Relaxed structures: Au7Ga2 with Pd on 4 of 21 Au sites

The cell and atoms relaxed within their starting symmetry. The learned potential PET-MAD chose the sites of any additives.

The crystal (Au17Ga6Pd4), relaxed in r2SCAN:
27
Lattice="7.589 0.0298 -0.0034 -3.7687 6.5427 0.0321 -0.0052 0.0397 9.1317" pbc="T T T"
Au 2.77 3.934 0.034
Au 3.83 6.532 0.041
Au 5.144 0.136 1.455
Au 1.164 2.087 1.492
Pd -2.536 4.516 1.719
Ga 0.016 4.408 1.84
Ga 3.8 2.365 1.902
Ga 3.756 6.503 2.745
Pd 2.345 4.288 2.929
Au 2.708 0.135 2.982
Au -1.322 2.33 3.052
Au 1.037 1.849 4.566
Au 3.839 2.299 4.61
Au -0.065 4.427 4.59
Au 4.763 4.909 4.58
Au 1.783 6.58 4.596
Au 2.737 0.118 6.131
Au 2.355 4.234 6.129
Pd -1.303 2.286 6.212
Ga -0.02 0.086 6.378
Ga -0.122 4.297 7.328
Ga 3.946 2.282 7.355
Pd 4.943 4.609 7.423
Au 1.274 2.088 7.685
Au 1.412 6.507 7.667
Au 6.122 2.604 9.109
Au -0.963 6.143 9.127
